Relaxed structures from a DFT study of these cases:
- the reaction O-H* + MoO2Cl2 → O-MoO2Cl* + HCl at a full inhibitor layer of aniline (bound by aniline + OH* → C6H6N* + H2O; 4.5 per nm²), less one molecule per cell, on amorphous Al2O3 with 7.2 OH per nm²
- MoO2Cl2 adsorbed on a full inhibitor layer of aniline (bound by aniline + OH* → C6H6N* + H2O; 4.5 per nm²), less one molecule per cell, on amorphous Al2O3 with 7.2 OH per nm²
- the reaction [C6H5N]H* + MoO2Cl2 → [C6H5N]MoO2Cl* + HCl at a full inhibitor layer of aniline (bound by aniline + OH* → C6H6N* + H2O; 4.5 per nm²), less one molecule per cell, on amorphous Al2O3 with 7.2 OH per nm²
- the reaction O-H* + MoO2Cl2 → O-MoO2Cl* + HCl at a full inhibitor layer of aniline (bound by aniline + OH* → C6H6N* + H2O; 4.5 per nm²) on amorphous Al2O3 with 7.2 OH per nm²
- the reaction [C6H6N]* + MoO2Cl2 → Cl* + [C6H6N]MoO2Cl at a full inhibitor layer of aniline (bound by aniline + OH* → C6H6N* + H2O; 4.5 per nm²) on amorphous Al2O3 with 7.2 OH per nm²
- MoO2Cl2 adsorbed on a full inhibitor layer of aniline (bound by aniline + OH* → C6H6N* + H2O; 4.5 per nm²) on amorphous Al2O3 with 7.2 OH per nm²

They can include metastable forms and reference structures, such as a clean host or a free molecule. Learned potentials proposed many of the starting structures, and made any amorphous part.

A slab (Al36C30Cl2H39MoN5O58), relaxed in r2SCAN+rVV10 with the first 52 atoms held:
171
Lattice="10.3634 0 0 -0.0736 10.699 0 0 0 32.5" pbc="T T F"
H 0.559 4.656 6
H 9.607 0.713 6.199
H 5.632 10.403 6.731
O 0.467 5.129 6.829
O 9.748 10.666 6.761
H 9.216 6.821 7.071
O 5.081 10.394 7.52
H 5.85 3.325 7.611
H 1.074 0.032 7.696
O 8.667 6.339 7.703
O 9.895 2.857 7.856
O 7.309 9.059 7.923
O 7.394 1.112 8.008
O 5.21 2.731 8.013
O 2.407 3.369 8.13
Al 9.449 4.684 8.081
Al 1.776 5.05 8.104
O 2.843 6.349 8.106
Al 8.641 10.293 8.097
O 1.708 0.529 8.281
Al 1.059 2.227 8.485
Al 5.694 1.061 8.626
O 7.882 4.029 8.639
O 9.609 8.793 8.656
Al 8.473 2.212 8.85
Al 5.698 9.097 8.78
Al 8.071 7.672 8.858
O 3.776 9.044 9.201
Al 3.864 3.176 9.336
O 0.419 4.942 9.326
O 9.387 0.712 9.424
Al 3.141 7.388 9.432
O 4.031 1.361 9.509
O 6.329 7.542 9.528
Al 2.936 10.63 9.5
O 5.972 10.427 9.972
Al 6.879 4.149 10.114
O 0.801 2.328 10.245
O 5.134 4.168 10.174
Al 10.305 8.272 10.16
O 1.593 7.613 10.329
O 9.011 7.104 10.36
O 7.605 2.534 10.503
O 2.728 4.054 10.619
Al 0.226 0.58 10.739
O 4.096 6.629 10.674
Al 0.954 4.024 10.781
O 1.936 10.629 10.955
O 7.274 5.504 11.122
Al 5.875 6.843 11.183
O 9.971 9.604 11.252
Al 4.009 4.947 11.604
Al 5.867 10.111 11.639
Al 8.895 5.932 11.711
O 10.072 4.553 11.956
Al 7.998 1.805 12.089
Al 1.993 7.285 12.083
O 9.721 1.313 12.207
O 6.366 8.458 12.216
O 4.38 10.555 12.51
O 6.872 0.529 12.594
O 2.491 5.663 12.566
O 5.243 5.954 12.612
O 0.287 7.428 12.667
Al 2.541 10.396 12.685
O 4.471 3.582 12.785
Al 10.096 9.124 12.903
O 7.572 3.111 13.149
O 2.744 8.546 13.071
O 2.314 1.419 13.329
O 8.635 5.926 13.515
O 0.871 10.24 13.532
Al 0.359 1.224 13.726
Al 3.513 2.539 13.81
Al 5.99 3.375 13.751
Al 9.737 4.349 13.825
Al 7.093 8.554 13.903
Al 5.404 0.236 14.031
O 8.84 8.579 13.977
Al 2.281 5.407 14.297
Al 5.16 6.177 14.309
O 0.266 2.892 14.358
O 5.089 1.919 14.496
O 0.582 5.519 14.544
Al 9.968 7.036 14.479
H 1.649 3.362 14.838
O 2.612 3.733 14.795
O 6.506 7.171 14.79
O 6.028 4.728 14.911
O 3.518 6.579 14.866
O 3.995 9.909 14.924
O 6.674 10.039 14.853
O 9.398 0.892 14.972
Al 2.879 8.335 14.953
Al 7.65 5.603 15.091
O 1.027 8.044 15.172
O 8.659 4.129 15.306
Al 8.105 0.055 15.823
Al 9.317 2.55 15.816
H 4.104 9.907 15.895
H 2.033 1.523 16.079
H 6.782 2.144 16.074
N 8.865 6.725 16.08
H 0.947 8.101 16.135
H 8.472 7.645 16.308
N 7.556 1.733 16.594
N 2.976 8.575 16.855
H 4.642 6.462 17.013
N 8.744 9.6 17.035
H 1.015 6.244 17.092
H 9.756 9.659 17.081
H 4.038 0.634 17.193
C 2.066 1.474 17.163
H 2.488 9.414 17.164
N 10.313 2.673 17.342
C 9.242 6.149 17.352
H 5.399 2.964 17.595
H 6.166 9.292 17.593
C 3.187 0.944 17.791
C 0.198 5.988 17.755
C 1.012 2.03 17.918
H 7.18 5.916 17.918
C 4.151 6.721 17.941
C 7.245 1.928 17.979
C 3.268 7.813 17.977
H 9.798 3.176 18.06
C 8.216 5.761 18.215
C 8.215 9.203 18.262
C 6.082 2.596 18.357
C 6.829 9.107 18.436
H 9.009 0.937 18.7
C 8.105 1.458 18.975
H 5.161 5.189 19.022
C 0.487 5.47 19.014
C 4.45 6.003 19.088
C 3.272 0.847 19.174
C 2.704 8.136 19.227
H 10.123 8.963 19.224
C 1.115 1.926 19.324
H 1.521 5.35 19.312
H 2.03 8.984 19.29
C 9.046 8.913 19.351
C 8.5 5.24 19.466
H 4.149 0.421 19.643
C 5.772 2.763 19.703
C 6.296 8.778 19.673
H 5.222 8.719 19.788
C 2.208 1.33 19.93
H 0.31 2.322 19.932
C 9.824 5.099 19.871
H 4.841 3.246 19.973
H 7.689 4.944 20.122
C 7.797 1.639 20.313
C 3.884 6.334 20.314
C 3.008 7.415 20.37
C 8.507 8.566 20.579
C 6.627 2.289 20.687
H 10.049 4.691 20.849
C 7.128 8.507 20.754
H 2.231 1.247 21.012
H 8.476 1.251 21.065
H 4.138 5.776 21.208
H 2.548 7.694 21.311
H 9.173 8.338 21.404
H 6.385 2.417 21.735
H 6.703 8.24 21.714
O 0.561 2.904 22.507
O 1.494 5.432 22.604
Cl 3.764 3.153 22.839
Mo 1.685 3.9 23.257
Cl 1.274 3.971 25.468

A slab (Al36C30Cl2H39MoN5O58), relaxed in r2SCAN+rVV10 with the first 52 atoms held:
171
Lattice="10.3634 0 0 -0.0736 10.699 0 0 0 32.5" pbc="T T F"
H 0.559 4.656 6
H 9.607 0.713 6.199
H 5.632 10.403 6.731
O 0.467 5.129 6.829
O 9.748 10.666 6.761
H 9.216 6.821 7.071
O 5.081 10.394 7.52
H 5.85 3.325 7.611
H 1.074 0.032 7.696
O 8.667 6.339 7.703
O 9.895 2.857 7.856
O 7.309 9.059 7.923
O 7.394 1.112 8.008
O 5.21 2.731 8.013
O 2.407 3.369 8.13
Al 9.449 4.684 8.081
Al 1.776 5.05 8.104
O 2.843 6.349 8.106
Al 8.641 10.293 8.097
O 1.708 0.529 8.281
Al 1.059 2.227 8.485
Al 5.694 1.061 8.626
O 7.882 4.029 8.639
O 9.609 8.793 8.656
Al 8.473 2.212 8.85
Al 5.698 9.097 8.78
Al 8.071 7.672 8.858
O 3.776 9.044 9.201
Al 3.864 3.176 9.336
O 0.419 4.942 9.326
O 9.387 0.712 9.424
Al 3.141 7.388 9.432
O 4.031 1.361 9.509
O 6.329 7.542 9.528
Al 2.936 10.63 9.5
O 5.972 10.427 9.972
Al 6.879 4.149 10.114
O 0.801 2.328 10.245
O 5.134 4.168 10.174
Al 10.305 8.272 10.16
O 1.593 7.613 10.329
O 9.011 7.104 10.36
O 7.605 2.534 10.503
O 2.728 4.054 10.619
Al 0.226 0.58 10.739
O 4.096 6.629 10.674
Al 0.954 4.024 10.781
O 1.936 10.629 10.955
O 7.274 5.504 11.122
Al 5.875 6.843 11.183
O 9.971 9.604 11.252
Al 4.009 4.947 11.604
Al 5.866 10.112 11.64
Al 8.894 5.93 11.711
O 10.072 4.551 11.956
Al 7.998 1.805 12.091
Al 1.996 7.286 12.083
O 9.722 1.313 12.207
O 6.366 8.459 12.216
O 4.379 10.558 12.509
O 6.871 0.53 12.595
O 2.494 5.663 12.565
O 5.245 5.955 12.613
O 0.288 7.43 12.666
Al 2.54 10.398 12.685
O 4.471 3.583 12.785
Al 10.096 9.127 12.903
O 7.573 3.111 13.15
O 2.745 8.546 13.07
O 2.313 1.42 13.33
O 8.636 5.926 13.514
O 0.872 10.241 13.532
Al 0.359 1.224 13.728
Al 3.512 2.54 13.81
Al 5.99 3.376 13.751
Al 9.737 4.348 13.827
Al 7.094 8.553 13.904
Al 5.404 0.236 14.032
O 8.84 8.58 13.975
Al 2.283 5.408 14.296
Al 5.162 6.177 14.311
O 0.267 2.891 14.364
O 5.087 1.919 14.497
O 0.584 5.519 14.537
Al 9.971 7.038 14.47
H 1.647 3.362 14.837
O 2.612 3.733 14.796
O 6.511 7.169 14.792
O 6.03 4.728 14.912
O 3.52 6.579 14.867
O 3.995 9.909 14.923
O 6.673 10.036 14.853
O 9.393 0.891 14.97
Al 2.88 8.337 14.954
Al 7.653 5.604 15.094
O 1.028 8.047 15.167
O 8.662 4.129 15.307
Al 8.102 0.055 15.826
Al 9.314 2.547 15.82
H 4.099 9.913 15.894
H 6.779 2.137 16.041
H 2.016 1.525 16.079
N 8.876 6.723 16.078
H 0.948 8.097 16.131
H 8.484 7.64 16.319
N 7.542 1.734 16.582
N 2.973 8.574 16.856
H 1.055 6.249 17.021
H 4.689 6.501 17.009
N 8.746 9.603 17.036
H 9.758 9.676 17.078
H 4.032 0.645 17.175
C 2.051 1.46 17.162
H 2.475 9.407 17.168
C 9.29 6.139 17.335
N 10.287 2.637 17.358
H 5.391 3.022 17.502
H 6.174 9.269 17.617
C 0.257 5.98 17.701
C 3.178 0.934 17.78
C 0.992 1.994 17.926
C 4.187 6.743 17.937
C 7.197 1.945 17.956
H 7.247 5.878 17.952
C 3.283 7.817 17.977
H 9.765 3.122 18.082
C 8.291 5.729 18.22
C 6.034 2.638 18.29
C 8.23 9.196 18.266
C 6.848 9.084 18.452
H 8.917 0.926 18.744
C 0.584 5.445 18.942
C 8.01 1.46 18.983
H 5.222 5.223 19.011
C 4.495 6.022 19.08
C 3.268 0.825 19.162
H 1.627 5.321 19.207
C 2.718 8.127 19.23
H 10.149 8.983 19.214
C 1.099 1.874 19.33
C 9.074 8.915 19.349
H 2.034 8.967 19.298
C 8.613 5.192 19.455
H 4.153 0.406 19.623
C 5.669 2.798 19.622
C 6.329 8.75 19.694
C 9.949 5.056 19.823
H 5.256 8.686 19.818
C 2.204 1.293 19.928
H 0.293 2.258 19.945
H 4.734 3.291 19.859
H 7.818 4.876 20.12
C 7.642 1.626 20.31
C 3.92 6.333 20.307
C 3.032 7.403 20.368
C 6.466 2.291 20.64
C 8.549 8.563 20.581
H 10.214 4.631 20.783
C 7.171 8.487 20.768
H 2.24 1.218 21.009
H 8.269 1.201 21.085
H 4.176 5.768 21.196
H 2.572 7.678 21.311
H 9.224 8.347 21.402
H 6.16 2.389 21.674
H 6.757 8.223 21.733
O 10.093 2.769 22.523
Cl 8.076 5.241 23.037
O 7.77 2.094 23.716
Mo 8.961 3.272 23.656
Cl 9.946 3.435 25.672

A slab (Al36C30Cl2H39MoN5O58), relaxed in r2SCAN+rVV10 with the first 52 atoms held:
171
Lattice="10.3634 0 0 -0.0736 10.699 0 0 0 32.5" pbc="T T F"
H 0.559 4.656 6
H 9.607 0.713 6.199
H 5.632 10.403 6.731
O 0.467 5.129 6.829
O 9.748 10.666 6.761
H 9.216 6.821 7.071
O 5.081 10.394 7.52
H 5.85 3.325 7.611
H 1.074 0.032 7.696
O 8.667 6.339 7.703
O 9.895 2.857 7.856
O 7.309 9.059 7.923
O 7.394 1.112 8.008
O 5.21 2.731 8.013
O 2.407 3.369 8.13
Al 9.449 4.684 8.081
Al 1.776 5.05 8.104
O 2.843 6.349 8.106
Al 8.641 10.293 8.097
O 1.708 0.529 8.281
Al 1.059 2.227 8.485
Al 5.694 1.061 8.626
O 7.882 4.029 8.639
O 9.609 8.793 8.656
Al 8.473 2.212 8.85
Al 5.698 9.097 8.78
Al 8.071 7.672 8.858
O 3.776 9.044 9.201
Al 3.864 3.176 9.336
O 0.419 4.942 9.326
O 9.387 0.712 9.424
Al 3.141 7.388 9.432
O 4.031 1.361 9.509
O 6.329 7.542 9.528
Al 2.936 10.63 9.5
O 5.972 10.427 9.972
Al 6.879 4.149 10.114
O 0.801 2.328 10.245
O 5.134 4.168 10.174
Al 10.305 8.272 10.16
O 1.593 7.613 10.329
O 9.011 7.104 10.36
O 7.605 2.534 10.503
O 2.728 4.054 10.619
Al 0.226 0.58 10.739
O 4.096 6.629 10.674
Al 0.954 4.024 10.781
O 1.936 10.629 10.955
O 7.274 5.504 11.122
Al 5.875 6.843 11.183
O 9.971 9.604 11.252
Al 4.009 4.947 11.604
Al 5.866 10.111 11.64
Al 8.894 5.932 11.711
O 10.071 4.552 11.955
Al 7.997 1.805 12.09
Al 1.994 7.286 12.083
O 9.721 1.314 12.206
O 6.367 8.459 12.215
O 4.379 10.558 12.508
O 6.871 0.53 12.593
O 2.492 5.663 12.565
O 5.243 5.955 12.612
O 0.287 7.429 12.666
Al 2.541 10.398 12.684
O 4.471 3.583 12.784
Al 10.097 9.125 12.904
O 7.571 3.112 13.148
O 2.744 8.547 13.069
O 2.313 1.421 13.327
O 8.635 5.926 13.515
O 0.872 10.241 13.532
Al 0.359 1.225 13.726
Al 3.512 2.54 13.81
Al 5.989 3.376 13.752
Al 9.736 4.349 13.826
Al 7.094 8.555 13.903
Al 5.406 0.237 14.029
O 8.841 8.578 13.975
Al 2.281 5.41 14.297
Al 5.16 6.178 14.309
O 0.265 2.892 14.361
O 5.088 1.92 14.494
O 0.582 5.519 14.542
Al 9.969 7.037 14.477
H 1.652 3.364 14.844
O 2.613 3.735 14.794
O 6.507 7.171 14.789
O 6.027 4.729 14.91
O 3.518 6.581 14.864
O 3.999 9.907 14.921
O 6.675 10.04 14.851
O 9.395 0.893 14.97
Al 2.88 8.338 14.953
Al 7.65 5.603 15.093
O 1.028 8.044 15.17
O 8.657 4.128 15.305
Al 8.104 0.056 15.824
Al 9.319 2.551 15.816
H 4.108 9.908 15.892
H 2.027 1.529 16.071
H 6.778 2.147 16.079
N 8.866 6.723 16.081
H 0.952 8.098 16.134
H 8.473 7.642 16.312
N 7.553 1.733 16.594
N 2.975 8.58 16.856
H 4.623 6.451 17.012
N 8.747 9.596 17.027
H 1.022 6.246 17.082
H 9.759 9.655 17.069
H 4.046 0.655 17.173
C 2.068 1.481 17.155
H 2.491 9.421 17.165
N 10.309 2.668 17.345
C 9.25 6.146 17.351
H 5.418 2.992 17.609
H 6.172 9.282 17.601
C 0.209 5.99 17.749
C 3.197 0.959 17.776
C 1.015 2.03 17.915
H 7.192 5.906 17.926
C 4.14 6.719 17.942
C 7.249 1.926 17.982
C 3.268 7.818 17.979
H 9.79 3.161 18.066
C 8.229 5.756 18.219
C 8.225 9.193 18.257
C 6.097 2.609 18.367
C 6.842 9.093 18.439
H 9.001 0.906 18.691
C 8.103 1.435 18.971
H 5.142 5.18 19.022
C 0.505 5.48 19.009
C 4.439 6.001 19.09
C 3.29 0.862 19.158
C 2.714 8.151 19.232
H 10.14 8.956 19.206
C 1.126 1.923 19.32
H 1.541 5.367 19.306
C 9.064 8.904 19.341
H 2.05 9.007 19.295
C 8.52 5.244 19.473
H 4.173 0.442 19.623
C 5.791 2.768 19.715
C 6.317 8.76 19.679
H 5.243 8.701 19.8
C 2.227 1.337 19.921
H 0.318 2.315 19.929
C 9.846 5.113 19.873
H 4.869 3.264 19.994
H 7.713 4.951 20.134
C 7.795 1.601 20.311
C 3.882 6.34 20.317
C 3.017 7.43 20.375
C 8.534 8.553 20.571
C 6.638 2.267 20.695
C 7.155 8.489 20.754
H 10.077 4.724 20.856
H 2.261 1.253 21.002
H 8.46 1.18 21.057
H 4.134 5.782 21.211
H 2.565 7.715 21.318
H 9.205 8.324 21.391
H 6.396 2.383 21.744
H 6.738 8.22 21.716
O 1.568 5.443 22.589
Cl 0.153 2.564 22.932
Cl 3.836 3.175 22.886
Mo 1.814 4.006 23.417
O 1.775 4.374 25.051

A slab (Al36C30ClH38MoN5O58), relaxed in r2SCAN+rVV10 with the first 52 atoms held:
169
Lattice="10.3634 0 0 -0.0736 10.699 0 0 0 32.5" pbc="T T F"
H 0.559 4.656 6
H 9.607 0.713 6.199
H 5.632 10.403 6.731
O 0.467 5.129 6.829
O 9.748 10.666 6.761
H 9.216 6.821 7.071
O 5.081 10.394 7.52
H 5.85 3.325 7.611
H 1.074 0.032 7.696
O 8.667 6.339 7.703
O 9.895 2.857 7.856
O 7.309 9.059 7.923
O 7.394 1.112 8.008
O 5.21 2.731 8.013
O 2.407 3.369 8.13
Al 9.449 4.684 8.081
Al 1.776 5.05 8.104
O 2.843 6.349 8.106
Al 8.641 10.293 8.097
O 1.708 0.529 8.281
Al 1.059 2.227 8.485
Al 5.694 1.061 8.626
O 7.882 4.029 8.639
O 9.609 8.793 8.656
Al 8.473 2.212 8.85
Al 5.698 9.097 8.78
Al 8.071 7.672 8.858
O 3.776 9.044 9.201
Al 3.864 3.176 9.336
O 0.419 4.942 9.326
O 9.387 0.712 9.424
Al 3.141 7.388 9.432
O 4.031 1.361 9.509
O 6.329 7.542 9.528
Al 2.936 10.63 9.5
O 5.972 10.427 9.972
Al 6.879 4.149 10.114
O 0.801 2.328 10.245
O 5.134 4.168 10.174
Al 10.305 8.272 10.16
O 1.593 7.613 10.329
O 9.011 7.104 10.36
O 7.605 2.534 10.503
O 2.728 4.054 10.619
Al 0.226 0.58 10.739
O 4.096 6.629 10.674
Al 0.954 4.024 10.781
O 1.936 10.629 10.955
O 7.274 5.504 11.122
Al 5.875 6.843 11.183
O 9.971 9.604 11.252
Al 4.009 4.947 11.604
Al 8.895 5.939 11.714
Al 5.944 10.124 11.673
O 10.091 4.568 11.981
Al 8.065 1.759 12.056
Al 1.954 7.278 12.074
O 9.818 1.353 12.228
O 6.338 8.403 12.194
O 7.287 0.274 12.408
O 2.469 5.666 12.567
O 5.229 5.923 12.601
O 4.46 10.543 12.628
O 0.25 7.442 12.673
Al 2.558 10.367 12.697
O 4.434 3.552 12.782
Al 10.007 9.133 12.878
O 2.735 8.526 13.044
O 7.511 2.984 13.163
O 2.281 1.373 13.315
O 8.648 5.937 13.52
O 0.812 10.191 13.61
Al 5.943 3.301 13.739
Al 0.36 1.227 13.777
Al 3.466 2.512 13.805
Al 9.779 4.385 13.849
Al 7.063 8.576 13.851
O 8.818 8.587 14.024
Al 5.103 0.092 14.344
Al 2.281 5.394 14.288
Al 5.148 6.155 14.285
O 0.291 2.915 14.395
O 5.014 1.866 14.508
Al 9.957 7.082 14.543
O 0.601 5.588 14.622
H 1.588 3.347 14.792
O 2.583 3.731 14.764
O 6.47 7.179 14.752
O 6.597 10.048 14.781
O 6.016 4.7 14.876
O 3.505 6.57 14.883
Al 2.853 8.288 14.931
H 0.798 9.121 14.907
Al 7.628 5.598 15.04
O 9.401 0.913 15.077
O 3.671 9.869 15.064
O 1.004 8.199 15.215
O 8.67 4.143 15.274
Al 7.988 0.094 15.831
H 6.906 2.259 15.87
Al 9.306 2.588 15.911
N 8.77 6.74 16.087
H 8.384 7.676 16.263
Cl 2.387 1.392 16.565
N 7.535 1.836 16.552
H 5.196 3.043 16.948
O 5.312 10.694 16.947
H 4.91 6.629 17.008
H 9.597 9.618 17.028
N 2.928 8.439 17.051
N 8.581 9.6 17.062
H 0.237 4.062 17.18
H 1.936 8.638 17.223
Mo 3.662 10.409 17.224
N 0.035 3.075 17.32
H 7.124 5.134 17.398
C 8.994 6.205 17.406
H 0.526 7.138 17.728
C 6.898 2.054 17.814
H 6.171 8.753 17.761
C 5.647 2.668 17.862
C 8.002 5.416 17.981
C 4.383 6.678 17.952
C 3.335 7.574 18.119
C 10.103 6.537 18.171
H 10.234 0.661 18.421
C 8.159 9.248 18.352
C 0.582 2.678 18.516
C 6.838 8.877 18.603
H 1.637 4.521 18.865
H 5.584 5.179 18.874
O 3.452 10.385 18.897
H 8.438 1.13 18.987
C 0.41 1.38 19.026
C 7.463 1.587 18.995
C 4.779 5.877 19.012
C 4.941 2.728 19.054
H 3.944 3.148 19.058
C 1.397 3.545 19.269
C 8.091 4.979 19.292
H 10.094 9.445 19.256
C 2.71 7.671 19.365
C 9.043 9.253 19.438
C 10.172 6.139 19.5
H 1.919 8.399 19.508
H 7.321 4.343 19.709
C 6.383 8.676 19.897
C 9.175 5.362 20.066
H 0.662 6.42 20.097
H 5.339 8.445 20.062
C 6.766 1.675 20.193
C 5.491 2.227 20.228
C 4.157 5.967 20.247
C 0.912 1.018 20.267
C 3.121 6.876 20.423
C 1.879 3.183 20.515
H 0.744 0.014 20.639
C 8.598 9.021 20.729
C 1.63 1.921 21.041
C 7.254 8.765 20.976
H 7.223 1.279 21.092
H 4.919 2.25 21.148
H 2.478 3.896 21.073
H 9.256 5.036 21.095
H 4.492 5.341 21.064
H 2.634 6.974 21.386
H 9.308 9.043 21.549
H 2.012 1.635 22.012
H 6.898 8.61 21.986

A slab (Al36C24ClH33N4O56), relaxed in r2SCAN+rVV10 with the first 52 atoms held:
154
Lattice="10.3634 0 0 -0.0736 10.699 0 0 0 32.5" pbc="T T F"
H 0.559 4.656 6
H 9.607 0.713 6.199
H 5.632 10.403 6.731
O 0.467 5.129 6.829
O 9.748 10.666 6.761
H 9.216 6.821 7.071
O 5.081 10.394 7.52
H 5.85 3.325 7.611
H 1.074 0.032 7.696
O 8.667 6.339 7.703
O 9.895 2.857 7.856
O 7.309 9.059 7.923
O 7.394 1.112 8.008
O 5.21 2.731 8.013
O 2.407 3.369 8.13
Al 9.449 4.684 8.081
Al 1.776 5.05 8.104
O 2.843 6.349 8.106
Al 8.641 10.293 8.097
O 1.708 0.529 8.281
Al 1.059 2.227 8.485
Al 5.694 1.061 8.626
O 7.882 4.029 8.639
O 9.609 8.793 8.656
Al 8.473 2.212 8.85
Al 5.698 9.097 8.78
Al 8.071 7.672 8.858
O 3.776 9.044 9.201
Al 3.864 3.176 9.336
O 0.419 4.942 9.326
O 9.387 0.712 9.424
Al 3.141 7.388 9.432
O 4.031 1.361 9.509
O 6.329 7.542 9.528
Al 2.936 10.63 9.5
O 5.972 10.427 9.972
Al 6.879 4.149 10.114
O 0.801 2.328 10.245
O 5.134 4.168 10.174
Al 10.305 8.272 10.16
O 1.593 7.613 10.329
O 9.011 7.104 10.36
O 7.605 2.534 10.503
O 2.728 4.054 10.619
Al 0.226 0.58 10.739
O 4.096 6.629 10.674
Al 0.954 4.024 10.781
O 1.936 10.629 10.955
O 7.274 5.504 11.122
Al 5.875 6.843 11.183
O 9.971 9.604 11.252
Al 4.009 4.947 11.604
Al 5.885 10.091 11.631
Al 8.888 5.958 11.704
O 10.102 4.638 11.959
Al 8.033 1.707 12.054
Al 1.995 7.301 12.098
O 9.748 1.297 12.175
O 6.342 8.416 12.179
O 7.011 0.392 12.529
O 4.403 10.563 12.472
O 2.483 5.656 12.582
O 5.245 5.936 12.604
O 0.316 7.518 12.745
Al 2.548 10.412 12.729
O 4.45 3.578 12.791
Al 10.068 9.211 12.915
O 2.792 8.53 13.072
O 2.235 1.53 13.156
O 7.54 2.823 13.396
O 8.668 6.02 13.501
O 0.89 10.265 13.551
Al 0.402 1.258 13.749
Al 3.422 2.56 13.796
Al 5.91 3.344 13.811
Al 7.056 8.576 13.841
Al 9.85 4.537 13.854
O 8.802 8.669 13.993
Al 5.172 0.199 14.091
O 10.335 2.912 14.189
Al 2.315 5.452 14.321
Al 5.149 6.191 14.295
O 4.982 1.904 14.498
Al 10.001 7.167 14.529
O 0.639 5.636 14.62
O 9.195 0.831 14.746
O 3.489 10.239 14.75
O 6.501 7.19 14.751
O 6.449 9.982 14.819
Al 8.64 2.549 14.941
O 2.759 3.823 14.891
O 6.033 4.746 14.887
O 3.53 6.622 14.861
Al 2.887 8.405 14.971
Al 7.643 5.715 15.074
O 8.646 4.276 15.273
O 1.057 8.146 15.284
H 3.082 0.128 15.407
H 2.21 3.363 15.571
Al 7.954 0.03 15.685
H 6.363 1.984 16.086
N 8.857 6.834 16.084
H 0.958 8.224 16.243
Cl 1.818 1.334 16.288
N 7.345 1.789 16.261
H 8.454 7.752 16.306
N 3.348 8.613 16.776
H 0.998 6.159 16.989
H 4.594 6.216 17.001
N 8.651 9.735 16.982
H 9.656 9.884 16.974
H 3.119 9.553 17.089
C 9.246 6.285 17.368
H 9.741 1.963 17.463
C 7.589 2.043 17.656
C 0.202 6.014 17.707
H 6.128 9.288 17.712
C 4.145 6.584 17.913
C 3.463 7.814 17.907
C 8.895 2.066 18.138
H 7.21 6.296 18.064
H 5.502 2.16 18.16
C 8.242 6.061 18.311
C 8.211 9.421 18.267
C 6.521 2.184 18.538
C 6.851 9.215 18.523
H 4.866 4.925 19.05
C 0.517 5.55 18.981
C 4.307 5.855 19.084
C 2.936 8.251 19.139
H 10.18 9.429 19.131
H 1.553 5.357 19.23
H 2.404 9.199 19.168
C 9.121 9.279 19.323
C 9.123 2.169 19.502
C 8.557 5.613 19.583
C 6.422 8.88 19.8
H 10.142 2.167 19.867
C 6.76 2.302 19.901
C 9.882 5.362 19.924
H 5.367 8.711 19.973
H 7.765 5.465 20.306
C 3.79 6.311 20.292
C 3.096 7.518 20.303
C 8.059 2.278 20.389
H 5.922 2.39 20.583
C 8.684 8.941 20.592
C 7.33 8.742 20.842
H 10.132 5.011 20.918
H 3.924 5.74 21.202
H 2.676 7.895 21.229
H 9.409 8.827 21.39
H 8.243 2.348 21.454
H 6.988 8.469 21.833

A molecule (C6ClH6MoNO2), relaxed in r2SCAN+rVV10:
17
C6ClH6MoNO2
N 0.548 -1.484 0.243
C 0.375 -0.117 0.023
C 1.482 0.686 -0.272
C 1.318 2.045 -0.489
C 0.054 2.619 -0.422
C -1.047 1.822 -0.128
C -0.895 0.465 0.1
H 1.524 -1.761 0.217
H 2.468 0.237 -0.333
H 2.183 2.656 -0.716
H -0.072 3.681 -0.594
H -2.035 2.261 -0.07
H -1.759 -0.147 0.333
Mo -0.732 -2.939 0.361
O 0.067 -4.342 -0.129
O -2.041 -2.579 -0.644
Cl -1.439 -3.102 2.517
